Relaxed point defects in MgZrO3 (R-3)

Each is one defect in a periodic cell, named by the atoms that it adds and removes. Nearby atoms may have rearranged, and its site needn't be the most stable one. Unless it was free, the lattice is the bulk crystal's, which may come from another functional.

O in place of one Mg atom (Mg15O49Zr16, charge -2), loosely relaxed in r2SCAN:
80
Lattice="-5.3354 -9.2412 0 -10.6708 0 0 -5.3354 -3.0804 -9.415" pbc="T T T"
Mg -15.996 -9.258 -9.137
Mg -10.644 -9.327 -9.105
Mg -13.375 -4.615 -9.121
Mg -7.952 -4.614 -9.097
O -12.595 -9.356 -8.312
O -15.148 -7.567 -8.255
O -6.922 -6.247 -8.279
O -12.491 -2.941 -8.259
O -9.558 -10.882 -8.227
O -14.938 -10.803 -8.213
O -17.871 -9.398 -8.237
O -9.865 -7.568 -8.217
O -12.246 -6.163 -8.235
O -15.234 -4.757 -8.176
O -9.858 -4.782 -8.222
O -7.155 -2.902 -8.174
Zr -13.289 -7.694 -7.42
Zr -8.001 -7.717 -7.42
Zr -10.674 -3.095 -7.404
Zr -5.347 -3.15 -7.133
Zr -18.686 -10.797 -6.734
Zr -13.362 -10.787 -6.748
Zr -15.974 -6.244 -6.729
Zr -10.641 -6.144 -6.694
O -11.293 -10.384 -6.295
O -6.237 -4.698 -5.997
O -16.81 -10.955 -5.907
O -14.109 -9.093 -5.901
O -8.743 -9.084 -5.893
O -17.056 -7.753 -5.903
O -11.721 -7.645 -5.888
O -14.126 -6.343 -5.895
O -8.799 -6.34 -5.9
O -11.472 -4.484 -5.902
O -14.311 -3.103 -5.942
O -9.107 -3.093 -5.907
O -6.506 -2.222 -5.417
Mg -15.992 -9.276 -4.977
Mg -13.374 -4.615 -4.964
Mg -7.969 -4.624 -4.963
Mg -10.572 -9.118 -4.906
Mg -13.335 -7.698 -4.401
Mg -7.954 -7.721 -4.398
Mg -10.655 -3.103 -4.406
O -6.894 -9.275 -3.496
O -12.228 -9.229 -3.518
O -15.204 -7.874 -3.505
O -9.829 -7.802 -3.51
O -12.492 -6.041 -3.513
O -7.204 -6.045 -3.49
O -4.133 -4.811 -3.472
O -9.642 -4.668 -3.522
O -12.522 -3.254 -3.505
O -9.835 -1.396 -3.515
O -4.414 -1.166 -3.487
O -7.426 -3.337 -3.435
Zr -7.939 -1.568 -2.759
Zr -10.665 -6.168 -2.697
Zr -5.34 -6.16 -2.715
Zr -2.663 -1.567 -2.714
Zr -15.97 -9.265 -1.968
Zr -10.614 -9.265 -1.97
Zr -13.35 -4.665 -1.983
Zr -8.011 -4.624 -1.954
O -14.105 -9.432 -1.205
O -11.45 -7.574 -1.174
O -6.103 -7.584 -1.176
O -9.081 -6.193 -1.182
O -11.464 -4.801 -1.182
O -6.134 -4.803 -1.182
O -3.448 -2.95 -1.191
O -6.373 -1.558 -1.215
O -11.72 -1.543 -1.171
O -8.776 -9.413 -1.122
O -14.4 -6.184 -1.14
O -8.794 -2.93 -1.14
Mg -13.328 -7.741 -0.289
Mg -7.969 -7.706 -0.304
Mg -10.671 -3.095 -0.297
Mg -5.321 -3.104 -0.301

O in place of one Mg atom (Mg15O49Zr16, charge -4), loosely relaxed in r2SCAN:
80
Lattice="-5.3354 -9.2412 0 -10.6708 0 0 -5.3354 -3.0804 -9.415" pbc="T T T"
Mg -16.001 -9.215 -9.153
Mg -10.665 -9.327 -9.099
Mg -13.374 -4.578 -9.096
Mg -7.829 -4.522 -8.849
O -17.585 -6.505 -8.463
O -12.406 -11.846 -8.321
O -14.958 -10.756 -8.252
O -17.89 -9.396 -8.261
O -12.556 -9.245 -8.266
O -15.159 -7.56 -8.26
O -12.471 -2.908 -8.271
O -9.618 -10.862 -8.152
O -9.891 -7.539 -8.236
O -12.248 -6.108 -8.225
O -15.205 -4.78 -8.181
O -9.857 -4.74 -8.182
Zr -8.045 -7.731 -7.412
Zr -13.365 -7.607 -7.399
Zr -10.652 -3.043 -7.384
O -6.993 -4.603 -6.968
Zr -5.397 -3.206 -7.005
Zr -13.303 -10.724 -6.789
Zr -18.696 -10.779 -6.742
Zr -16.116 -6.121 -6.732
Zr -10.673 -6.131 -6.669
O -16.807 -10.908 -5.893
O -11.53 -10.859 -5.889
O -14.128 -9.067 -5.903
O -8.807 -9.116 -5.874
O -17.118 -7.723 -5.892
O -11.7 -7.678 -5.872
O -14.11 -6.372 -5.897
O -8.846 -6.372 -5.878
O -11.437 -4.445 -5.876
O -14.214 -3.069 -5.944
O -9.078 -2.965 -5.909
O -5.385 -4.728 -5.328
Mg -7.769 -4.569 -5.111
Mg -15.996 -9.225 -4.986
Mg -10.656 -9.292 -4.943
Mg -13.589 -4.626 -4.908
Mg -13.327 -7.684 -4.424
Mg -8.008 -7.713 -4.403
Mg -10.669 -3.066 -4.398
O -12.253 -9.213 -3.501
O -6.914 -9.234 -3.462
O -15.203 -7.797 -3.513
O -9.856 -7.817 -3.504
O -12.528 -6.02 -3.491
O -7.222 -5.985 -3.544
O -9.653 -4.628 -3.533
O -7.433 -3.229 -3.532
O -9.858 -1.325 -3.49
O -12.465 -3.202 -3.396
O -4.415 -1.181 -3.432
O -4.03 -4.625 -3.237
Zr -5.313 -6.029 -2.808
Zr -10.688 -6.146 -2.747
Zr -7.967 -1.519 -2.728
Zr -2.655 -1.553 -2.626
Zr -15.997 -9.168 -1.956
Zr -10.607 -9.222 -1.96
Zr -8.027 -4.591 -2.045
Zr -13.304 -4.617 -1.812
O -6.113 -7.444 -1.258
O -6.151 -4.718 -1.26
O -14.134 -9.378 -1.179
O -11.464 -7.527 -1.191
O -9.05 -6.158 -1.227
O -11.351 -4.786 -1.222
O -8.772 -2.899 -1.166
O -6.385 -1.511 -1.196
O -8.784 -9.358 -1.101
O -14.397 -6.169 -1.094
O -3.437 -2.887 -1.116
O -11.688 -1.466 -1.107
Mg -13.332 -7.718 -0.27
Mg -7.962 -7.626 -0.325
Mg -10.621 -3.077 -0.294
Mg -5.325 -3.059 -0.284

O in place of one Mg atom (Mg15O49Zr16, charge +3, atomic moments summing to 0.8 μB), loosely relaxed in r2SCAN:
80
Lattice="-5.3354 -9.2412 0 -10.6708 0 0 -5.3354 -3.0804 -9.415" pbc="T T T"
Mg -16.014 -9.255 -9.111
Mg -10.662 -9.241 -9.096
Mg -8.016 -4.635 -9.085
Mg -13.323 -4.614 -9.036
O -14.927 -10.827 -8.254
O -9.572 -10.789 -8.269
O -12.578 -9.381 -8.316
O -15.177 -7.541 -8.266
O -15.246 -4.766 -8.268
O -12.465 -2.895 -8.265
O -17.886 -9.368 -8.231
O -9.867 -7.544 -8.231
O -12.271 -6.181 -8.237
O -6.957 -6.197 -8.242
O -9.87 -4.78 -8.215
O -7.175 -2.959 -8.225
Zr -13.3 -7.736 -7.426
Zr -8.029 -7.719 -7.387
Zr -10.653 -3.087 -7.397
Zr -5.271 -3.012 -7.371
Zr -15.956 -6.251 -6.802
Zr -18.626 -10.779 -6.707
Zr -13.341 -10.798 -6.713
Zr -10.689 -6.156 -6.737
O -11.465 -10.806 -6.06
O -6.374 -4.528 -6.084
O -14.322 -3.119 -6.032
O -16.785 -10.954 -5.885
O -14.125 -9.087 -5.913
O -17.073 -7.678 -5.89
O -11.775 -7.659 -5.894
O -14.163 -6.317 -5.912
O -11.403 -4.476 -5.859
O -8.791 -9.134 -5.849
O -8.876 -6.403 -5.848
O -9.026 -3.064 -5.821
Mg -10.729 -9.186 -5.089
Mg -8.135 -4.735 -5.059
Mg -13.297 -4.581 -5.076
Mg -15.998 -9.248 -5.019
Mg -13.378 -7.7 -4.441
Mg -8.005 -7.737 -4.415
Mg -10.649 -3.055 -4.403
O -5.4 -2.781 -3.943
O -14.715 -4.828 -3.585
O -6.952 -9.269 -3.494
O -12.259 -9.241 -3.494
O -15.242 -7.873 -3.496
O -9.895 -7.93 -3.487
O -12.566 -5.999 -3.518
O -7.175 -5.877 -3.543
O -9.5 -4.598 -3.474
O -12.532 -3.246 -3.497
O -6.664 -2.932 -3.536
O -4.764 -1.618 -3.51
O -9.866 -1.364 -3.485
Zr -10.672 -6.158 -2.786
Zr -5.355 -6.198 -2.68
Zr -2.607 -1.592 -2.674
Zr -8.064 -1.411 -2.606
Zr -16.055 -9.224 -1.995
Zr -10.736 -9.154 -1.896
Zr -8.037 -4.737 -1.889
Zr -13.287 -4.646 -1.91
O -6.109 -4.742 -1.262
O -8.736 -2.954 -1.254
O -8.848 -9.454 -1.235
O -14.159 -9.384 -1.199
O -11.505 -7.473 -1.207
O -6.17 -7.527 -1.22
O -14.426 -6.15 -1.187
O -9.098 -6.239 -1.211
O -11.4 -4.784 -1.236
O -3.493 -2.955 -1.239
O -11.777 -1.568 -1.24
O -6.422 -1.49 -1.157
Mg -8.022 -7.763 -0.279
Mg -13.361 -7.67 -0.265
Mg -10.633 -3.062 -0.332
Mg -5.345 -3.067 -0.297

O in place of one Mg atom (Mg15O49Zr16, charge +1, atomic moments summing to 0.9 μB), loosely relaxed in r2SCAN:
80
Lattice="-5.3354 -9.2412 0 -10.6708 0 0 -5.3354 -3.0804 -9.415" pbc="T T T"
Mg -10.674 -9.275 -9.097
Mg -16.019 -9.244 -9.129
Mg -7.992 -4.628 -9.07
Mg -13.344 -4.615 -9.044
O -14.952 -10.826 -8.265
O -12.595 -9.356 -8.301
O -15.186 -7.544 -8.29
O -6.961 -6.245 -8.292
O -15.25 -4.771 -8.264
O -12.474 -2.907 -8.273
O -7.179 -2.914 -8.25
O -9.587 -10.825 -8.225
O -17.891 -9.379 -8.243
O -9.877 -7.554 -8.231
O -12.273 -6.17 -8.238
O -9.865 -4.784 -8.216
Zr -13.352 -7.7 -7.43
Zr -8.024 -7.721 -7.414
Zr -10.667 -3.09 -7.403
Zr -5.333 -3.086 -7.271
Zr -16.015 -6.177 -6.753
Zr -18.663 -10.789 -6.714
Zr -13.349 -10.772 -6.743
Zr -10.696 -6.166 -6.728
O -11.498 -10.793 -6.042
O -6.228 -4.556 -6.015
O -14.299 -3.116 -6
O -16.786 -10.953 -5.902
O -14.142 -9.08 -5.919
O -17.098 -7.695 -5.896
O -11.771 -7.669 -5.901
O -8.862 -6.385 -5.865
O -14.171 -6.329 -5.91
O -11.421 -4.479 -5.871
O -9.021 -3.066 -5.854
O -8.805 -9.138 -5.845
Mg -10.736 -9.193 -5.077
Mg -8.011 -4.717 -5.107
Mg -16.004 -9.244 -5.025
Mg -13.356 -4.611 -5.019
Mg -13.368 -7.681 -4.443
Mg -8.004 -7.734 -4.422
Mg -10.637 -3.066 -4.422
O -5.403 -2.79 -3.907
O -6.957 -9.272 -3.492
O -12.278 -9.223 -3.489
O -15.243 -7.874 -3.504
O -9.881 -7.945 -3.488
O -12.461 -6.032 -3.546
O -7.196 -5.904 -3.523
O -14.744 -4.81 -3.495
O -9.467 -4.579 -3.501
O -12.513 -3.239 -3.512
O -6.685 -2.916 -3.545
O -4.773 -1.586 -3.526
O -9.867 -1.364 -3.506
Zr -10.639 -6.138 -2.793
Zr -5.312 -6.127 -2.74
Zr -2.6 -1.613 -2.658
Zr -8.079 -1.404 -2.61
Zr -16.07 -9.174 -1.994
Zr -13.316 -4.688 -1.972
Zr -10.732 -9.148 -1.904
Zr -8.017 -4.736 -1.899
O -11.391 -4.797 -1.274
O -8.735 -2.946 -1.258
O -8.849 -9.454 -1.228
O -14.166 -9.381 -1.198
O -11.498 -7.483 -1.195
O -6.171 -7.516 -1.206
O -14.424 -6.176 -1.169
O -9.069 -6.232 -1.197
O -6.11 -4.743 -1.246
O -3.463 -2.961 -1.23
O -11.767 -1.553 -1.238
O -6.417 -1.488 -1.164
Mg -8.006 -7.759 -0.272
Mg -10.65 -3.089 -0.315
Mg -5.331 -3.072 -0.296
Mg -13.371 -7.68 -0.247

O in place of one Mg atom (Mg15O49Zr16, charge -1, atomic moments summing to 0.9 μB), loosely relaxed in r2SCAN:
80
Lattice="-5.3354 -9.2412 0 -10.6708 0 0 -5.3354 -3.0804 -9.415" pbc="T T T"
Mg -16.002 -9.258 -9.128
Mg -10.661 -9.297 -9.126
Mg -13.33 -4.64 -9.139
Mg -7.962 -4.621 -9.103
O -12.579 -9.383 -8.281
O -6.917 -6.242 -8.257
O -14.933 -10.815 -8.203
O -9.619 -10.845 -8.188
O -17.887 -9.412 -8.224
O -15.166 -7.578 -8.221
O -9.871 -7.564 -8.223
O -12.246 -6.18 -8.227
O -15.195 -4.816 -8.23
O -9.867 -4.785 -8.22
O -12.524 -2.928 -8.25
O -7.134 -2.903 -8.166
Zr -13.291 -7.713 -7.42
Zr -8.019 -7.72 -7.432
Zr -10.703 -3.116 -7.415
Zr -5.255 -3.231 -7.315
Zr -13.403 -10.823 -6.771
Zr -18.681 -10.774 -6.699
Zr -15.989 -6.28 -6.71
Zr -10.648 -6.148 -6.693
O -11.345 -10.414 -6.135
O -6.205 -4.634 -6.035
O -14.327 -3.116 -5.998
O -16.814 -10.961 -5.902
O -14.1 -9.128 -5.902
O -8.754 -9.069 -5.887
O -17.063 -7.756 -5.892
O -11.715 -7.67 -5.891
O -14.134 -6.361 -5.9
O -8.796 -6.339 -5.91
O -11.48 -4.482 -5.913
O -9.117 -3.1 -5.922
O -6.416 -2.284 -5.378
Mg -15.987 -9.283 -4.968
Mg -13.385 -4.616 -4.974
Mg -7.972 -4.627 -4.985
Mg -10.536 -9.066 -4.861
Mg -13.329 -7.705 -4.4
Mg -7.947 -7.707 -4.392
Mg -10.656 -3.101 -4.401
O -6.9 -9.27 -3.496
O -12.225 -9.243 -3.516
O -15.202 -7.873 -3.514
O -9.81 -7.784 -3.482
O -12.488 -6.04 -3.52
O -7.187 -6.011 -3.522
O -4.13 -4.807 -3.478
O -9.637 -4.669 -3.526
O -7.439 -3.277 -3.487
O -12.53 -3.248 -3.518
O -9.843 -1.387 -3.51
O -4.408 -1.149 -3.474
Zr -10.674 -6.159 -2.682
Zr -5.331 -6.16 -2.723
Zr -2.654 -1.568 -2.704
Zr -7.965 -1.539 -2.721
Zr -10.609 -9.259 -1.954
Zr -15.992 -9.249 -1.98
Zr -13.353 -4.657 -1.991
Zr -8.009 -4.617 -1.99
O -14.13 -9.422 -1.182
O -11.442 -7.568 -1.161
O -6.109 -7.57 -1.181
O -9.063 -6.156 -1.17
O -11.472 -4.803 -1.175
O -6.138 -4.793 -1.202
O -3.446 -2.946 -1.188
O -11.714 -1.533 -1.159
O -6.377 -1.545 -1.194
O -8.775 -9.41 -1.11
O -14.4 -6.175 -1.141
O -8.784 -2.939 -1.148
Mg -13.323 -7.727 -0.29
Mg -7.966 -7.694 -0.314
Mg -10.669 -3.106 -0.307
Mg -5.321 -3.107 -0.308

O in place of one Mg atom (Mg15O49Zr16, charge -3, atomic moments summing to 0.9 μB), loosely relaxed in r2SCAN:
80
Lattice="-5.3354 -9.2412 0 -10.6708 0 0 -5.3354 -3.0804 -9.415" pbc="T T T"
Mg -10.665 -9.306 -9.093
Mg -16.002 -9.218 -9.149
Mg -13.378 -4.577 -9.095
Mg -7.855 -4.536 -8.927
O -6.931 -6.383 -8.411
O -12.443 -11.944 -8.281
O -17.888 -9.369 -8.258
O -12.567 -9.285 -8.258
O -12.467 -2.895 -8.277
O -14.954 -10.763 -8.248
O -9.608 -10.841 -8.152
O -15.181 -7.541 -8.243
O -9.893 -7.536 -8.227
O -12.26 -6.118 -8.219
O -15.237 -4.759 -8.19
O -9.834 -4.751 -8.183
Zr -8.039 -7.704 -7.417
Zr -13.359 -7.633 -7.4
Zr -10.653 -3.051 -7.402
Zr -5.344 -3.139 -7.042
Zr -13.321 -10.741 -6.762
Zr -18.664 -10.757 -6.736
Zr -16.069 -6.137 -6.748
Zr -10.685 -6.144 -6.68
O -6.913 -4.606 -6.711
O -14.175 -3.075 -5.965
O -16.791 -10.903 -5.9
O -11.522 -10.833 -5.916
O -14.133 -9.061 -5.904
O -8.795 -9.096 -5.884
O -17.104 -7.695 -5.898
O -11.727 -7.678 -5.883
O -8.865 -6.373 -5.872
O -14.137 -6.336 -5.898
O -11.45 -4.449 -5.887
O -9.098 -2.983 -5.894
O -5.411 -4.583 -5.382
Mg -15.995 -9.219 -4.98
Mg -7.992 -4.572 -5.01
Mg -10.654 -9.281 -4.948
Mg -13.385 -4.601 -4.937
Mg -13.332 -7.678 -4.412
Mg -8.002 -7.709 -4.401
Mg -10.663 -3.042 -4.398
O -12.254 -9.211 -3.502
O -6.915 -9.238 -3.476
O -15.208 -7.822 -3.505
O -9.851 -7.815 -3.505
O -12.479 -6.022 -3.518
O -7.207 -5.985 -3.534
O -9.633 -4.629 -3.549
O -7.432 -3.232 -3.508
O -9.858 -1.336 -3.487
O -4.425 -1.181 -3.45
O -4.038 -4.741 -3.373
O -12.484 -3.215 -3.449
Zr -5.321 -6.082 -2.755
Zr -10.653 -6.147 -2.725
Zr -2.668 -1.556 -2.658
Zr -7.968 -1.516 -2.72
Zr -16.001 -9.2 -1.953
Zr -10.612 -9.229 -1.967
Zr -8.004 -4.578 -2.011
Zr -13.314 -4.634 -1.903
O -14.136 -9.381 -1.174
O -11.454 -7.527 -1.191
O -6.113 -7.485 -1.217
O -9.046 -6.144 -1.205
O -11.39 -4.779 -1.214
O -6.136 -4.734 -1.23
O -3.452 -2.926 -1.171
O -6.385 -1.514 -1.192
O -8.786 -9.379 -1.11
O -14.398 -6.164 -1.112
O -8.781 -2.903 -1.149
O -11.712 -1.489 -1.132
Mg -13.327 -7.709 -0.279
Mg -7.969 -7.653 -0.304
Mg -10.645 -3.072 -0.301
Mg -5.315 -3.059 -0.291

O in place of one Zr atom (Mg16O49Zr15, charge +2, atomic moments summing to 1.6 μB), loosely relaxed in r2SCAN:
80
Lattice="-5.3354 -9.2412 0 -10.6708 0 0 -5.3354 -3.0804 -9.415" pbc="T T T"
Mg -16.012 -9.219 -9.156
Mg -10.72 -9.186 -9.174
Mg -8.036 -4.774 -9.168
Mg -13.253 -4.555 -9.194
O -14.8 -10.847 -8.262
O -9.436 -10.486 -8.291
O -17.886 -9.417 -8.26
O -9.89 -7.513 -8.262
O -15.197 -7.427 -8.258
O -12.299 -6.139 -8.258
O -12.538 -9.442 -8.206
O -6.961 -6.242 -8.19
O -9.889 -4.749 -8.235
O -15.524 -4.51 -8.237
O -12.559 -2.932 -8.211
O -6.823 -3.296 -8.088
O -5.471 -3.313 -7.948
Zr -8.083 -7.802 -7.417
Zr -13.327 -7.656 -7.446
Zr -10.681 -3.048 -7.422
Zr -18.779 -10.931 -6.655
Zr -13.33 -10.713 -6.694
Zr -16.105 -6.234 -6.681
Zr -10.67 -6.128 -6.732
O -14.194 -6.327 -5.96
O -9.031 -3.047 -5.954
O -16.833 -10.956 -5.922
O -14.152 -9.111 -5.914
O -8.78 -9.128 -5.877
O -17.081 -7.733 -5.888
O -11.771 -7.652 -5.932
O -8.85 -6.37 -5.892
O -11.441 -4.449 -5.905
O -11.491 -10.835 -5.652
O -14.391 -3.104 -5.723
O -6.235 -4.668 -5.545
Mg -16.04 -9.283 -4.983
Mg -10.608 -9.119 -4.951
Mg -13.333 -4.657 -4.992
Mg -8.165 -4.632 -4.978
Mg -13.359 -7.68 -4.428
Mg -7.997 -7.721 -4.421
Mg -10.701 -3.058 -4.413
Mg -5.305 -3.089 -4.436
O -12.249 -9.216 -3.567
O -7.215 -5.963 -3.57
O -6.928 -9.245 -3.497
O -15.233 -7.847 -3.525
O -9.84 -7.841 -3.491
O -12.534 -6.01 -3.538
O -9.625 -4.596 -3.515
O -4.256 -4.642 -3.495
O -12.521 -3.249 -3.493
O -7.242 -3.179 -3.482
O -9.874 -1.365 -3.52
O -4.507 -1.345 -3.466
Zr -10.678 -6.155 -2.735
Zr -5.333 -6.154 -2.728
Zr -2.645 -1.557 -2.734
Zr -8.005 -1.467 -2.739
Zr -10.6 -9.252 -1.965
Zr -16.02 -9.231 -1.974
Zr -13.359 -4.629 -2.001
Zr -8.024 -4.516 -1.995
O -14.142 -9.376 -1.19
O -11.413 -7.554 -1.189
O -6.154 -7.541 -1.182
O -14.43 -6.155 -1.235
O -9.08 -6.07 -1.202
O -11.497 -4.819 -1.198
O -6.179 -4.776 -1.201
O -3.47 -2.934 -1.202
O -11.747 -1.546 -1.183
O -6.405 -1.503 -1.206
O -8.757 -9.393 -1.13
O -8.831 -2.86 -1.144
Mg -8.049 -7.582 -0.425
Mg -10.747 -3.14 -0.388
Mg -13.292 -7.679 -0.346
Mg -5.347 -3.073 -0.329

O in place of one Zr atom (Mg16O49Zr15, charge -2), loosely relaxed in r2SCAN:
80
Lattice="-5.3354 -9.2412 0 -10.6708 0 0 -5.3354 -3.0804 -9.415" pbc="T T T"
Mg -8.039 -4.698 -9.186
Mg -15.996 -9.26 -9.132
Mg -10.686 -9.201 -9.128
Mg -13.366 -4.606 -9.126
O -5.575 -3.078 -8.417
O -14.854 -10.864 -8.284
O -9.578 -10.644 -8.32
O -17.863 -9.389 -8.275
O -15.194 -7.576 -8.269
O -15.23 -4.89 -8.338
O -6.958 -2.964 -8.321
O -12.544 -9.41 -8.207
O -9.819 -7.51 -8.229
O -12.297 -6.202 -8.235
O -6.976 -6.16 -8.22
O -9.897 -4.723 -8.228
O -12.556 -2.937 -8.222
Zr -7.939 -7.776 -7.364
Zr -13.412 -7.695 -7.378
Zr -10.685 -2.997 -7.365
Zr -18.93 -10.951 -6.756
Zr -13.144 -10.797 -6.66
Zr -10.658 -6.16 -6.738
Zr -16.064 -5.9 -6.728
O -16.886 -10.948 -5.92
O -14.092 -9.143 -5.882
O -8.774 -9.128 -5.874
O -17.059 -7.627 -5.907
O -11.743 -7.648 -5.866
O -14.195 -6.329 -5.892
O -11.427 -4.482 -5.873
O -9.038 -3.031 -5.904
O -8.851 -6.342 -5.849
O -11.507 -10.802 -5.675
O -6.251 -4.531 -5.695
O -14.318 -3.137 -5.699
Mg -16.036 -9.237 -5.009
Mg -13.301 -4.668 -4.967
Mg -8.075 -4.632 -4.956
Mg -10.65 -9.169 -4.943
Mg -5.351 -3.08 -4.594
Mg -13.351 -7.707 -4.399
Mg -7.992 -7.691 -4.407
Mg -10.687 -3.06 -4.409
O -6.922 -9.228 -3.489
O -15.216 -7.874 -3.483
O -9.861 -7.847 -3.486
O -12.539 -6.01 -3.509
O -7.247 -6.01 -3.46
O -9.623 -4.613 -3.505
O -4.258 -4.642 -3.481
O -12.516 -3.258 -3.475
O -7.239 -3.226 -3.475
O -9.888 -1.368 -3.489
O -4.536 -1.347 -3.467
O -12.266 -9.186 -3.442
Zr -5.35 -6.172 -2.754
Zr -2.656 -1.543 -2.777
Zr -10.679 -6.156 -2.716
Zr -8.01 -1.512 -2.739
Zr -10.656 -9.26 -1.951
Zr -13.372 -4.616 -1.978
Zr -7.993 -4.587 -1.976
Zr -16.017 -9.242 -1.868
O -14.127 -9.395 -1.192
O -8.771 -9.402 -1.187
O -11.443 -7.547 -1.178
O -6.168 -7.516 -1.211
O -14.426 -6.159 -1.23
O -9.092 -6.124 -1.194
O -11.493 -4.8 -1.196
O -6.144 -4.776 -1.176
O -8.812 -2.904 -1.217
O -3.493 -2.919 -1.206
O -11.776 -1.578 -1.221
O -6.418 -1.529 -1.177
Mg -13.336 -7.678 -0.3
Mg -8.029 -7.642 -0.349
Mg -10.685 -3.122 -0.305
Mg -5.354 -3.073 -0.288

O in place of one Zr atom (Mg16O49Zr15, charge -4), loosely relaxed in r2SCAN:
80
Lattice="-5.3354 -9.2412 0 -10.6708 0 0 -5.3354 -3.0804 -9.415" pbc="T T T"
Mg -8.05 -4.755 -9.178
Mg -10.662 -9.304 -9.085
Mg -15.994 -9.236 -9.148
Mg -13.353 -4.623 -9.113
O -7.599 -3.005 -8.421
O -14.997 -10.766 -8.311
O -9.415 -10.565 -8.276
O -12.558 -9.376 -8.259
O -17.775 -9.341 -8.272
O -15.183 -7.62 -8.291
O -15.092 -4.974 -8.3
O -9.934 -4.741 -8.26
O -9.789 -7.521 -8.237
O -12.273 -6.247 -8.243
O -6.953 -6.172 -8.239
O -12.5 -2.951 -8.238
O -6.235 -2.675 -7.918
Zr -7.898 -7.783 -7.359
Zr -13.443 -7.742 -7.366
Zr -10.629 -2.967 -7.371
Zr -18.903 -10.947 -6.781
Zr -13.008 -10.912 -6.776
Zr -10.661 -6.165 -6.758
Zr -16.003 -5.827 -6.795
O -16.848 -10.952 -5.909
O -14.06 -9.144 -5.904
O -11.713 -7.652 -5.858
O -17.033 -7.626 -5.909
O -14.178 -6.334 -5.861
O -8.846 -6.334 -5.857
O -11.424 -4.501 -5.864
O -9.027 -3.044 -5.888
O -8.746 -9.122 -5.844
O -14.308 -3.122 -5.678
O -6.229 -4.559 -5.643
O -11.591 -10.764 -5.471
Mg -15.987 -9.235 -5.088
Mg -13.295 -4.66 -4.978
Mg -8.061 -4.641 -4.966
Mg -10.632 -9.157 -4.935
Mg -5.342 -3.083 -4.602
Mg -13.349 -7.712 -4.429
Mg -7.96 -7.701 -4.431
Mg -10.672 -3.057 -4.436
O -6.907 -9.245 -3.509
O -15.209 -7.871 -3.499
O -9.851 -7.845 -3.498
O -12.53 -6.002 -3.515
O -9.607 -4.618 -3.514
O -4.243 -4.635 -3.465
O -12.493 -3.25 -3.461
O -9.862 -1.374 -3.509
O -4.541 -1.354 -3.452
O -12.279 -9.133 -3.392
O -7.244 -6.044 -3.437
O -7.216 -3.272 -3.447
Zr -5.334 -6.17 -2.757
Zr -7.982 -1.532 -2.791
Zr -2.665 -1.529 -2.782
Zr -10.664 -6.159 -2.737
Zr -13.343 -4.614 -1.982
Zr -7.98 -4.606 -1.968
Zr -15.994 -9.254 -1.925
Zr -10.685 -9.253 -1.949
O -8.799 -9.399 -1.275
O -14.4 -6.166 -1.256
O -8.8 -2.912 -1.266
O -14.12 -9.404 -1.211
O -11.456 -7.523 -1.204
O -6.142 -7.548 -1.213
O -9.086 -6.151 -1.225
O -11.462 -4.774 -1.222
O -6.124 -4.801 -1.185
O -3.488 -2.928 -1.207
O -11.758 -1.555 -1.214
O -6.415 -1.56 -1.201
Mg -13.323 -7.667 -0.275
Mg -8.055 -7.679 -0.341
Mg -10.626 -3.089 -0.28
Mg -5.356 -3.108 -0.279

O in place of one Zr atom (Mg16O49Zr15, charge -6), loosely relaxed in r2SCAN:
80
Lattice="-5.3354 -9.2412 0 -10.6708 0 0 -5.3354 -3.0804 -9.415" pbc="T T T"
Mg -15.996 -9.216 -9.16
Mg -10.657 -9.249 -9.189
Mg -13.357 -4.633 -9.093
Mg -7.96 -4.577 -9.117
O -7.277 -2.836 -8.616
O -9.519 -10.631 -8.354
O -14.989 -10.772 -8.332
O -12.479 -9.398 -8.26
O -17.836 -9.333 -8.343
O -15.199 -7.593 -8.284
O -9.781 -7.492 -8.286
O -12.26 -6.245 -8.269
O -6.946 -6.157 -8.273
O -15.111 -4.903 -8.279
O -12.56 -2.926 -8.251
O -9.928 -4.673 -8.25
Zr -7.892 -7.75 -7.386
Zr -10.679 -2.909 -7.37
Zr -13.465 -7.828 -7.346
Zr -12.861 -11.247 -6.88
Zr -19.034 -10.953 -6.812
Zr -10.697 -6.136 -6.79
Zr -16.071 -5.701 -6.739
O -6.71 -3.975 -6.377
O -17.06 -7.641 -5.96
O -16.949 -10.914 -5.938
O -14.074 -9.15 -5.905
O -8.76 -9.1 -5.895
O -11.692 -7.635 -5.866
O -14.1 -6.333 -5.932
O -8.849 -6.314 -5.895
O -11.447 -4.491 -5.869
O -9.143 -2.99 -5.898
O -11.311 -10.75 -5.786
O -14.329 -3.215 -5.751
Mg -15.983 -9.223 -5.118
Mg -10.633 -9.145 -4.993
Mg -8.025 -4.623 -5.029
Mg -13.303 -4.673 -4.926
O -5.599 -5.3 -4.783
Mg -5.405 -3.185 -4.763
Mg -13.351 -7.714 -4.466
Mg -7.983 -7.693 -4.446
Mg -10.674 -3.031 -4.448
O -7.234 -3.231 -3.55
O -12.276 -9.205 -3.489
O -6.921 -9.222 -3.528
O -15.195 -7.833 -3.531
O -9.885 -7.816 -3.538
O -12.525 -6.01 -3.497
O -9.618 -4.581 -3.535
O -9.872 -1.337 -3.543
O -4.505 -1.316 -3.499
O -12.416 -3.217 -3.438
O -7.409 -6.086 -3.35
O -4.038 -4.41 -3.292
Zr -5.312 -6.027 -2.943
Zr -8.031 -1.525 -2.775
Zr -2.645 -1.539 -2.77
Zr -10.67 -6.118 -2.748
Zr -10.667 -9.242 -2.013
Zr -16.024 -9.143 -1.963
Zr -7.978 -4.622 -1.997
Zr -13.332 -4.574 -1.859
O -8.805 -9.346 -1.317
O -6.141 -7.439 -1.308
O -14.388 -6.156 -1.268
O -6.096 -4.708 -1.275
O -8.789 -2.894 -1.268
O -11.705 -1.513 -1.259
O -14.132 -9.375 -1.25
O -11.466 -7.526 -1.239
O -9.104 -6.111 -1.188
O -11.392 -4.745 -1.222
O -6.408 -1.524 -1.215
O -3.424 -2.83 -1.132
Mg -8.021 -7.628 -0.356
Mg -13.344 -7.668 -0.304
Mg -10.608 -3.051 -0.255
Mg -5.327 -3.044 -0.294
